Relaxed structures: P6/mmm YCu5(10-10) on Fd-3m Ge(111)

4 cells of YCu5(10-10) on 6 of Ge(111), with [0001] along [10-1]; the film is strained by +4.0% and −0.2% in the plane and −1.7% along its normal. The learned potential PET-MAD placed the film on the substrate, for up to three pairs of terminations. DFT then relaxed up to 6 Å on each side of the interface, with the rest of the substrate held and the rest of the film rigid, and the same atoms of each slab alone.

The interface (60 Cu, 84 Ge, 6 H and 12 Y atoms), relaxed in r2SCAN+rVV10:
162
Lattice="4.0008 0 0 0 20.7888 0 0 0 50.4" pbc="T T F"
H 2.011 1.156 7.648
H 0.011 4.621 7.648
H 2.011 8.085 7.648
H 0.011 11.55 7.648
H 2.011 15.015 7.648
H 0.011 18.48 7.648
Ge 2.009 1.157 9.19
Ge 0.009 4.622 9.19
Ge 2.009 8.086 9.19
Ge 0.009 11.551 9.19
Ge 2.009 15.016 9.19
Ge 0.009 18.481 9.19
Ge 0.008 2.312 9.969
Ge 2.008 5.776 9.969
Ge 0.008 9.241 9.969
Ge 2.008 12.706 9.969
Ge 0.008 16.171 9.969
Ge 2.008 19.636 9.969
Ge 0.007 2.311 12.414
Ge 2.008 5.775 12.414
Ge 0.007 9.24 12.414
Ge 2.008 12.705 12.414
Ge 0.007 16.17 12.414
Ge 2.008 19.635 12.414
Ge 0.007 0.001 13.236
Ge 2.007 3.465 13.236
Ge 0.007 6.93 13.236
Ge 2.007 10.395 13.236
Ge 0.007 13.86 13.236
Ge 2.007 17.325 13.236
Ge 0 0 15.685
Ge 2 3.465 15.685
Ge 0 6.93 15.685
Ge 2 10.394 15.685
Ge 0 13.859 15.685
Ge 2 17.324 15.685
Ge 2 1.155 16.502
Ge 0 4.62 16.502
Ge 2 8.085 16.502
Ge 0 11.549 16.502
Ge 2 15.014 16.502
Ge 0 18.479 16.502
Ge 2 1.155 18.952
Ge 0 4.62 18.952
Ge 2 8.085 18.952
Ge 0 11.549 18.952
Ge 2 15.014 18.952
Ge 0 18.479 18.952
Ge 0 2.31 19.768
Ge 2 5.775 19.768
Ge 0 9.239 19.768
Ge 2 12.704 19.768
Ge 0 16.169 19.768
Ge 2 19.634 19.768
Ge 0 2.31 22.218
Ge 2 5.775 22.218
Ge 0 9.239 22.218
Ge 2 12.704 22.218
Ge 0 16.169 22.218
Ge 2 19.634 22.218
Ge 0 0 23.035
Ge 2 3.465 23.035
Ge 0 6.93 23.035
Ge 2 10.394 23.035
Ge 0 13.859 23.035
Ge 2 17.324 23.035
Ge 1.962 3.467 25.466
Ge 3.94 6.976 25.505
Ge 1.913 10.358 25.508
Ge 0.037 13.854 25.472
Ge 2.008 17.35 25.476
Ge 0.077 20.765 25.491
Ge 3.944 4.649 26.216
Ge 2.057 15.036 26.224
Ge 2.095 1.157 26.273
Ge 3.9 11.543 26.287
Ge 0.007 18.465 26.345
Ge 1.927 8.075 26.431
Ge 3.83 4.559 28.64
Ge 2.237 14.993 28.649
Ge 2.332 1.173 28.704
Ge 3.692 11.581 28.731
Ge 0.115 18.463 28.822
Ge 1.714 8.074 28.978
Ge 0.401 2.406 29.685
Ge 1.768 5.588 29.664
Ge 1.664 12.819 29.663
Ge 0.306 16.038 29.658
Ge 2.1 19.675 29.7
Ge 3.655 9.356 29.941
Cu 1.188 4.086 31.619
Y 3.511 6.7 31.65
Cu 1.397 9.321 31.641
Cu 1.169 14.443 31.602
Y 2.613 1.391 31.734
Y 2.668 17.205 31.665
Y 3.499 11.878 31.754
Cu 1.043 19.695 31.807
Cu 3.182 4.059 33.064
Cu 3.325 9.268 33.087
Cu 3.18 14.537 33.054
Cu 3.095 19.679 33.18
Cu 1.305 7.935 33.709
Cu 1.147 2.828 33.812
Cu 1.216 5.379 33.752
Cu 1.308 10.612 33.756
Cu 1.223 13.21 33.786
Cu 1.153 15.764 33.765
Cu 1.082 18.355 33.832
Cu 1.077 0.195 33.874
Cu 3.147 1.505 34.518
Cu 3.245 6.694 34.476
Cu 3.245 11.87 34.535
Cu 3.146 17.064 34.483
Cu 1.167 1.514 35.918
Y 3.172 4.099 35.895
Cu 1.224 6.697 35.884
Y 3.284 9.273 35.907
Cu 1.223 11.878 35.901
Y 3.156 14.487 35.898
Cu 1.166 17.055 35.902
Y 3.025 19.669 35.945
Cu 3.195 1.488 37.293
Cu 3.195 6.685 37.293
Cu 3.195 11.882 37.293
Cu 3.195 17.079 37.293
Cu 1.194 0.19 38.023
Cu 1.195 2.788 38.019
Cu 1.194 5.387 38.023
Cu 1.195 7.985 38.019
Cu 1.194 10.584 38.023
Cu 1.195 13.182 38.019
Cu 1.194 15.781 38.023
Cu 1.195 18.379 38.019
Cu 3.195 4.088 38.727
Cu 3.195 9.285 38.727
Cu 3.195 14.482 38.727
Cu 3.195 19.679 38.727
Y 3.188 1.489 40.133
Cu 1.194 4.086 40.125
Y 3.188 6.686 40.133
Cu 1.194 9.283 40.125
Y 3.188 11.883 40.133
Cu 1.194 14.48 40.125
Y 3.188 17.081 40.133
Cu 1.194 19.677 40.125
Cu 3.192 4.086 41.651
Cu 3.192 9.283 41.651
Cu 3.192 14.48 41.651
Cu 3.192 19.678 41.651
Cu 1.191 0.26 42.127
Cu 1.192 2.714 42.128
Cu 1.191 5.457 42.127
Cu 1.192 7.912 42.128
Cu 1.191 10.654 42.127
Cu 1.192 13.109 42.128
Cu 1.191 15.851 42.127
Cu 1.192 18.306 42.128
Cu 3.191 1.486 42.829
Cu 3.191 6.683 42.829
Cu 3.191 11.88 42.829
Cu 3.191 17.077 42.829

The strained slab of P6/mmm YCu5(10-10) alone (60 Cu and 12 Y atoms), relaxed in r2SCAN+rVV10:
72
Lattice="4.0008 0 0 0 20.7888 0 0 0 25.6" pbc="T T F"
Cu 1.174 4.075 7.227
Cu 1.174 9.276 7.227
Cu 1.175 14.472 7.226
Cu 1.174 19.668 7.227
Y 3.17 1.475 7.295
Y 3.169 6.671 7.296
Y 3.17 11.867 7.295
Y 3.171 17.066 7.296
Cu 3.175 4.074 8.596
Cu 3.175 9.271 8.596
Cu 3.175 14.468 8.595
Cu 3.175 19.666 8.596
Cu 1.175 0.213 9.273
Cu 1.175 2.741 9.272
Cu 1.174 5.41 9.272
Cu 1.174 7.938 9.271
Cu 1.175 10.607 9.273
Cu 1.175 13.135 9.271
Cu 1.175 15.804 9.273
Cu 1.175 18.332 9.272
Cu 3.176 1.478 10.057
Cu 3.176 6.675 10.057
Cu 3.176 11.873 10.057
Cu 3.176 17.07 10.057
Cu 1.176 1.477 11.427
Y 3.17 4.077 11.448
Cu 1.175 6.675 11.427
Y 3.173 9.275 11.448
Cu 1.176 11.873 11.427
Y 3.173 14.472 11.448
Cu 1.176 17.069 11.427
Y 3.172 19.669 11.448
Cu 3.177 1.479 12.813
Cu 3.177 6.676 12.813
Cu 3.177 11.874 12.813
Cu 3.177 17.071 12.813
Cu 1.176 0.181 13.543
Cu 1.177 2.779 13.54
Cu 1.176 5.378 13.543
Cu 1.177 7.976 13.54
Cu 1.176 10.575 13.543
Cu 1.177 13.174 13.54
Cu 1.176 15.773 13.543
Cu 1.177 18.371 13.54
Cu 3.177 4.079 14.248
Cu 3.177 9.276 14.248
Cu 3.177 14.473 14.248
Cu 3.177 19.671 14.248
Cu 1.175 4.077 15.646
Cu 1.175 9.274 15.646
Cu 1.175 14.472 15.646
Cu 1.175 19.669 15.646
Y 3.17 1.48 15.654
Y 3.17 6.678 15.654
Y 3.17 11.875 15.654
Y 3.17 17.072 15.654
Cu 3.174 4.077 17.172
Cu 3.174 9.275 17.172
Cu 3.174 14.472 17.172
Cu 3.174 19.669 17.172
Cu 1.173 0.251 17.648
Cu 1.173 2.706 17.648
Cu 1.173 5.449 17.648
Cu 1.173 7.903 17.648
Cu 1.173 10.646 17.648
Cu 1.173 13.1 17.648
Cu 1.173 15.843 17.648
Cu 1.173 18.297 17.648
Cu 3.172 1.477 18.35
Cu 3.172 6.674 18.35
Cu 3.172 11.871 18.35
Cu 3.172 17.069 18.35

The interface (60 Cu, 84 Ge, 6 H and 12 Y atoms), relaxed in r2SCAN+rVV10:
162
Lattice="4.0008 0 0 0 20.7888 0 0 0 48" pbc="T T F"
H 2.011 1.156 6.663
H 0.011 4.621 6.663
H 2.011 8.085 6.663
H 0.011 11.55 6.663
H 2.011 15.015 6.663
H 0.011 18.48 6.663
Ge 2.009 1.157 8.205
Ge 0.009 4.622 8.205
Ge 2.009 8.086 8.205
Ge 0.009 11.551 8.205
Ge 2.009 15.016 8.205
Ge 0.009 18.481 8.205
Ge 0.008 2.312 8.984
Ge 2.008 5.776 8.984
Ge 0.008 9.241 8.984
Ge 2.008 12.706 8.984
Ge 0.008 16.171 8.984
Ge 2.008 19.636 8.984
Ge 0.007 2.311 11.429
Ge 2.008 5.775 11.429
Ge 0.007 9.24 11.429
Ge 2.008 12.705 11.429
Ge 0.007 16.17 11.429
Ge 2.008 19.635 11.429
Ge 0.007 0.001 12.251
Ge 2.007 3.465 12.251
Ge 0.007 6.93 12.251
Ge 2.007 10.395 12.251
Ge 0.007 13.86 12.251
Ge 2.007 17.325 12.251
Ge 0 0 14.7
Ge 2 3.465 14.7
Ge 0 6.93 14.7
Ge 2 10.394 14.7
Ge 0 13.859 14.7
Ge 2 17.324 14.7
Ge 2 1.155 15.517
Ge 0 4.62 15.517
Ge 2 8.085 15.517
Ge 0 11.549 15.517
Ge 2 15.014 15.517
Ge 0 18.479 15.517
Ge 2 1.155 17.967
Ge 0 4.62 17.967
Ge 2 8.085 17.967
Ge 0 11.549 17.967
Ge 2 15.014 17.967
Ge 0 18.479 17.967
Ge 0 2.31 18.784
Ge 2 5.775 18.784
Ge 0 9.239 18.784
Ge 2 12.704 18.784
Ge 0 16.169 18.784
Ge 2 19.634 18.784
Ge 0 2.31 21.234
Ge 2 5.775 21.234
Ge 0 9.239 21.234
Ge 2 12.704 21.234
Ge 0 16.169 21.234
Ge 2 19.634 21.234
Ge 0 0 22.05
Ge 2 3.465 22.05
Ge 0 6.93 22.05
Ge 2 10.394 22.05
Ge 0 13.859 22.05
Ge 2 17.324 22.05
Ge 0.029 0.008 24.501
Ge 1.921 3.452 24.505
Ge 3.944 6.939 24.505
Ge 1.967 10.402 24.501
Ge 0.075 13.846 24.505
Ge 2.053 17.334 24.505
Ge 2.029 1.147 25.342
Ge 3.899 4.625 25.302
Ge 1.94 8.101 25.314
Ge 3.968 11.541 25.342
Ge 2.098 15.019 25.302
Ge 0.057 18.495 25.315
Ge 2.002 1.151 27.818
Ge 3.59 4.571 27.761
Ge 1.878 8.139 27.775
Ge 3.992 11.546 27.818
Ge 2.404 14.965 27.761
Ge 0.116 18.533 27.775
Ge 1.506 5.843 28.572
Ge 0.487 16.237 28.572
Ge 0.013 2.357 28.756
Ge 3.886 9.165 28.804
Ge 1.98 12.751 28.756
Ge 2.108 19.56 28.804
Cu 2.967 0.615 30.177
Cu 3.191 5.709 30.194
Cu 3.027 11.01 30.177
Cu 2.803 16.105 30.194
Cu 1.117 4.503 30.883
Cu 1.115 7.012 30.855
Cu 0.876 14.897 30.883
Cu 0.878 17.406 30.856
Cu 0.985 1.837 30.977
Cu 1.028 9.736 30.981
Cu 1.008 12.231 30.977
Cu 0.964 20.13 30.98
Cu 3.082 8.365 31.333
Cu 2.912 18.759 31.333
Cu 3.054 3.174 31.397
Cu 2.939 13.568 31.398
Cu 1.072 8.31 32.942
Cu 0.921 18.704 32.942
Y 3.006 0.555 32.977
Cu 1.057 3.215 32.963
Y 3.001 5.782 32.967
Y 2.986 10.949 32.977
Cu 0.936 13.61 32.963
Y 2.992 16.176 32.967
Cu 3.028 3.161 34.364
Cu 3.033 8.372 34.364
Cu 2.967 13.555 34.364
Cu 2.961 18.766 34.364
Cu 0.997 1.87 35.083
Cu 0.997 4.468 35.08
Cu 0.997 7.067 35.083
Cu 0.997 9.666 35.08
Cu 0.997 12.265 35.083
Cu 0.997 14.863 35.08
Cu 0.997 17.462 35.083
Cu 0.997 20.06 35.08
Cu 2.997 0.57 35.809
Cu 2.997 5.767 35.809
Cu 2.997 10.964 35.809
Cu 2.997 16.162 35.809
Cu 0.996 0.568 37.184
Y 2.997 3.171 37.18
Cu 0.996 5.765 37.184
Y 2.997 8.368 37.18
Cu 0.996 10.962 37.184
Y 2.997 13.565 37.18
Cu 0.996 16.159 37.184
Y 2.997 18.762 37.18
Cu 2.996 0.571 38.553
Cu 2.996 5.769 38.553
Cu 2.996 10.966 38.553
Cu 2.996 16.163 38.553
Cu 0.996 1.857 39.31
Cu 0.995 4.482 39.317
Cu 0.996 7.054 39.31
Cu 0.995 9.679 39.317
Cu 0.996 12.251 39.31
Cu 0.995 14.876 39.317
Cu 0.996 17.448 39.31
Cu 0.995 20.074 39.317
Cu 2.995 3.168 40.016
Cu 2.995 8.365 40.016
Cu 2.995 13.562 40.016
Cu 2.995 18.76 40.016
Y 2.993 0.567 41.3
Y 2.993 5.765 41.3
Y 2.993 10.962 41.3
Y 2.993 16.159 41.3
Cu 0.992 3.164 41.37
Cu 0.992 8.361 41.37
Cu 0.992 13.558 41.37
Cu 0.992 18.756 41.37

The strained slab of P6/mmm YCu5(10-10) alone (60 Cu and 12 Y atoms), relaxed in r2SCAN+rVV10:
72
Lattice="4.0008 0 0 0 20.7888 0 0 0 25.6" pbc="T T F"
Cu 2.998 0.558 7.257
Cu 2.999 5.756 7.257
Cu 2.999 10.954 7.257
Cu 2.999 16.15 7.257
Cu 0.998 1.79 7.938
Cu 0.998 4.525 7.938
Cu 0.998 6.989 7.938
Cu 0.998 9.721 7.937
Cu 0.998 12.186 7.938
Cu 0.998 14.918 7.938
Cu 0.998 17.383 7.938
Cu 0.998 20.115 7.937
Cu 2.998 3.158 8.377
Cu 2.998 8.355 8.379
Cu 2.998 13.552 8.377
Cu 2.998 18.749 8.379
Y 2.998 0.56 9.935
Cu 0.999 3.158 9.947
Y 2.997 5.756 9.935
Cu 0.999 8.355 9.947
Y 2.995 10.954 9.935
Cu 0.999 13.552 9.947
Y 2.998 16.151 9.935
Cu 0.999 18.749 9.947
Cu 3 3.159 11.353
Cu 3 8.356 11.353
Cu 3 13.553 11.353
Cu 3 18.75 11.353
Cu 0.999 1.861 12.063
Cu 1 4.459 12.06
Cu 0.999 7.058 12.063
Cu 1 9.656 12.06
Cu 0.999 12.255 12.063
Cu 1 14.853 12.06
Cu 0.999 17.452 12.063
Cu 1 20.05 12.06
Cu 3 0.56 12.789
Cu 3 5.758 12.789
Cu 3 10.955 12.789
Cu 3 16.152 12.789
Cu 0.999 0.558 14.164
Y 3 3.161 14.161
Cu 0.999 5.755 14.164
Y 3 8.358 14.161
Cu 0.999 10.952 14.164
Y 3 13.556 14.161
Cu 0.999 16.149 14.164
Y 3 18.753 14.161
Cu 2.999 0.562 15.533
Cu 2.999 5.759 15.533
Cu 2.999 10.956 15.533
Cu 2.999 16.153 15.533
Cu 0.998 1.847 16.29
Cu 0.997 4.472 16.297
Cu 0.998 7.044 16.29
Cu 0.997 9.669 16.297
Cu 0.998 12.241 16.29
Cu 0.997 14.867 16.297
Cu 0.998 17.439 16.29
Cu 0.997 20.064 16.297
Cu 2.998 3.158 16.996
Cu 2.998 8.356 16.996
Cu 2.998 13.553 16.996
Cu 2.998 18.75 16.996
Y 2.996 0.558 18.28
Y 2.996 5.755 18.28
Y 2.996 10.952 18.28
Y 2.996 16.149 18.28
Cu 0.994 3.154 18.35
Cu 0.994 8.351 18.35
Cu 0.994 13.549 18.35
Cu 0.994 18.746 18.35
